Relaxed structures: AgZnGaSe3

One point defect at a time was put into AgZnGaSe3: Zn-on-Ga antisite; Ga-on-Ag antisite; Se-on-Ag antisite. The perfect cell has 36 atoms. Its lattice was held, and the atoms relaxed.

A neutral Zn-on-Ga antisite in AgZnGaSe3 (Cm), 36-atom cell, relaxed in r2SCAN:
36
Lattice="-6.7937 6.0119 0.012 6.7937 6.0119 -0.012 5.1773 0 -10.6658" pbc="T T T"
Ag 5.163 3.992 -10.658
Ag 5.163 8.032 -10.658
Ag -1.61 6.012 -10.628
Se 2.568 3.983 -10.191
Se 9.351 6.012 -10.188
Se 2.568 8.041 -10.191
Ga 2.021 2.027 -8.86
Ga 2.021 9.997 -8.86
Zn 2.03 6.012 -8.845
Se 6.456 4.009 -8.344
Se -0.345 6.012 -8.331
Se 6.456 8.015 -8.344
Zn -1.071 4.036 -7.159
Zn -1.071 7.987 -7.159
Zn 5.742 6.012 -7.114
Se 3.31 2.028 -6.842
Se 3.364 6.012 -6.85
Se 3.31 9.995 -6.842
Ag 2.583 4.056 -5.353
Ag 2.583 7.968 -5.353
Ag -4.151 6.012 -5.326
Se -0.035 4.009 -4.856
Se 6.813 6.012 -4.852
Se -0.035 8.014 -4.856
Ga -0.539 2.002 -3.489
Ga -0.547 6.012 -3.484
Ga -0.539 10.021 -3.489
Se 3.883 4.017 -3.04
Se -2.908 6.012 -2.989
Se 3.883 8.006 -3.04
Zn -3.602 3.982 -1.769
Zn 3.173 6.012 -1.805
Zn -3.602 8.041 -1.769
Se 0.77 1.997 -1.511
Se 0.76 6.012 -1.499
Se 0.77 10.027 -1.511

A neutral Zn-on-Ga antisite in AgZnGaSe3 (Cm), 36-atom cell, relaxed in PBEsol:
36
Lattice="-6.7389 5.9992 -0.0009 6.7389 5.9992 0.0009 5.1156 0 -10.5364" pbc="T T T"
Ag -1.621 5.999 -10.527
Se 2.558 3.986 -10.075
Se 9.286 5.999 -10.065
Se 2.558 8.012 -10.075
Ga 1.992 2.025 -8.753
Ga 1.992 9.974 -8.753
Zn 1.996 5.999 -8.742
Se 6.364 4 -8.257
Se -0.374 5.999 -8.265
Se 6.364 7.998 -8.257
Zn -1.076 4.03 -7.081
Zn -1.076 7.969 -7.081
Zn 5.673 5.999 -7.026
Se 3.266 2.024 -6.723
Se 3.305 5.999 -6.742
Se 3.266 9.975 -6.723
Ag 2.558 4.043 -5.286
Ag -4.134 5.999 -5.282
Ag 2.558 7.956 -5.286
Se -0.013 4.001 -4.817
Se 6.771 5.999 -4.8
Se -0.013 7.997 -4.817
Ga -0.541 1.999 -3.452
Ga -0.541 9.999 -3.452
Ga -0.548 5.999 -3.448
Se 3.821 4.008 -3.01
Se -2.917 5.999 -2.982
Se 3.821 7.991 -3.01
Zn -3.575 3.978 -1.754
Zn 3.14 5.999 -1.775
Zn -3.575 8.02 -1.754
Se 0.755 1.991 -1.458
Se 0.755 10.007 -1.458
Se 0.741 5.999 -1.444
Ag -0.005 3.982 -0.002
Ag -0.005 8.017 -0.002

A neutral Ga-on-Ag antisite in AgZnGaSe3 (Cm), 36-atom cell, relaxed in r2SCAN:
36
Lattice="-6.7937 6.0119 0.012 6.7937 6.0119 -0.012 5.1773 0 -10.6658" pbc="T T T"
Se 2.58 4.091 -10.204
Se 9.272 6.145 -10.213
Se 2.545 8.077 -10.204
Ga 4.898 10.717 -10.048
Ga 2.018 2.116 -8.826
Ga 8.818 4.093 -8.845
Ga 2.082 6.089 -8.824
Se 6.449 4.072 -8.403
Se -0.267 6.083 -8.287
Se 6.457 8.099 -8.33
Zn 5.713 2.093 -7.181
Zn 5.742 6.063 -7.174
Zn -1.041 4.073 -7.046
Se 3.325 2.067 -6.858
Se 3.358 6.068 -6.843
Se 3.329 10.099 -6.85
Ag 2.55 0.065 -5.309
Ag 2.597 4.066 -5.295
Ag 2.556 8.083 -5.338
Se 6.746 6.057 -4.9
Se -0.044 8.052 -4.898
Se -0.005 4.032 -4.799
Ga 6.23 4.044 -3.571
Ga -0.541 6.068 -3.493
Ga -0.507 2.007 -3.427
Se 3.902 8.066 -3.065
Se 3.879 4.054 -2.987
Se -2.898 6.102 -3.033
Zn -3.529 4.075 -1.856
Zn 3.05 2.054 -1.803
Zn 3.133 6.1 -1.843
Se 0.856 9.997 -1.673
Se 0.742 5.969 -1.512
Se 0.697 1.732 -1.428
Ag 0.016 3.845 -0.084
Ag 0.013 7.987 -0.024

A neutral Ga-on-Ag antisite in AgZnGaSe3 (Cm), 36-atom cell, relaxed in PBEsol:
36
Lattice="-6.7389 5.9992 -0.0009 6.7389 5.9992 0.0009 5.1156 0 -10.5364" pbc="T T T"
Se 2.59 4.082 -10.1
Se 9.216 6.14 -10.094
Se 2.549 8.06 -10.105
Ga 4.801 10.643 -9.843
Ga 1.984 2.12 -8.728
Ga 8.741 4.085 -8.737
Ga 2.058 6.075 -8.731
Se 6.362 4.061 -8.328
Se 6.359 8.085 -8.251
Se -0.298 6.072 -8.209
Zn 5.653 2.096 -7.087
Zn 5.685 6.047 -7.092
Zn -1.044 4.066 -6.96
Se 3.275 2.056 -6.741
Se 3.313 6.05 -6.729
Se 3.281 10.078 -6.728
Ag 2.517 0.062 -5.252
Ag 2.532 8.059 -5.292
Ag 2.572 4.052 -5.247
Se -0.021 8.041 -4.851
Se 6.705 6.048 -4.845
Se 0.019 4.025 -4.749
Ga 6.166 4.039 -3.515
Ga -0.546 6.059 -3.453
Ga -0.511 2.007 -3.383
Se 3.806 4.047 -2.965
Se -2.91 6.092 -3.022
Se 3.834 8.055 -3.045
Zn 3.01 2.052 -1.771
Zn -3.507 4.068 -1.835
Zn 3.101 6.092 -1.816
Se 0.831 10.018 -1.607
Se 0.723 5.952 -1.454
Se 0.673 1.692 -1.371
Ag 0.039 3.82 -0.114
Ag 0.034 7.995 -0.063

A neutral Se-on-Ag antisite in AgZnGaSe3 (Cm), 36-atom cell, relaxed in r2SCAN:
36
Lattice="-6.7937 6.0119 0.012 6.7937 6.0119 -0.012 5.1773 0 -10.6658" pbc="T T T"
Ag 5.068 4.265 -10.522
Ag 5.068 7.759 -10.522
Se 2.493 4.006 -10.107
Se 9.416 6.012 -10.082
Se 2.493 8.017 -10.107
Ga 8.786 4.052 -8.77
Ga 8.786 7.972 -8.77
Ga 1.923 6.012 -8.731
Se -0.429 6.012 -8.401
Se 6.425 3.999 -8.292
Se 6.425 8.025 -8.292
Zn -1.124 4.077 -7.162
Zn -1.124 7.946 -7.162
Zn 5.714 6.012 -7.102
Se 3.292 2.055 -6.786
Se 3.315 6.012 -6.814
Se 3.292 9.968 -6.786
Ag -4.151 6.012 -5.29
Ag 2.54 4.061 -5.23
Ag 2.54 7.963 -5.23
Se -0.074 4.047 -4.907
Se -0.074 7.977 -4.907
Se 6.82 6.012 -4.846
Ga -0.53 2.032 -3.548
Ga -0.565 6.012 -3.509
Ga -0.53 9.991 -3.548
Se 3.938 4.036 -2.992
Se 3.938 7.987 -2.992
Se -2.921 6.012 -2.947
Zn -3.538 3.973 -1.753
Zn -3.538 8.051 -1.753
Zn 3.309 6.012 -1.683
Se 0.829 2.42 -1.618
Se 0.828 6.012 -1.564
Se 0.829 9.604 -1.618
Se 7.214 6.012 -1.092

A neutral Se-on-Ag antisite in AgZnGaSe3 (Cm), 36-atom cell, relaxed in PBEsol:
36
Lattice="-6.7389 5.9992 -0.0009 6.7389 5.9992 0.0009 5.1156 0 -10.5364" pbc="T T T"
Ag 5.018 4.268 -10.392
Ag 5.018 7.73 -10.392
Se 2.487 4 -9.99
Se 9.39 5.999 -9.956
Se 2.487 7.998 -9.99
Ga 8.708 4.047 -8.649
Ga 1.892 5.999 -8.622
Ga 8.708 7.951 -8.649
Se -0.476 5.999 -8.387
Se 6.341 3.985 -8.195
Se 6.341 8.013 -8.195
Zn -1.112 4.091 -7.084
Zn -1.112 7.907 -7.084
Zn 5.654 5.999 -7.014
Se 3.26 2.057 -6.666
Se 3.268 5.999 -6.691
Se 3.26 9.941 -6.666
Ag -4.115 5.999 -5.259
Ag 2.505 4.048 -5.175
Ag 2.505 7.95 -5.175
Se -0.058 4.033 -4.859
Se -0.058 7.965 -4.859
Se 6.793 5.999 -4.806
Ga -0.531 2.004 -3.497
Ga -0.572 5.999 -3.473
Ga -0.531 9.994 -3.497
Se 3.866 4.028 -2.969
Se 3.866 7.971 -2.969
Se -2.939 5.999 -2.935
Zn -3.518 3.965 -1.735
Zn 3.296 5.999 -1.651
Zn -3.518 8.033 -1.735
Se 0.808 2.43 -1.556
Se 0.808 9.568 -1.556
Se 0.822 5.999 -1.517
Se 7.041 5.999 -1.127
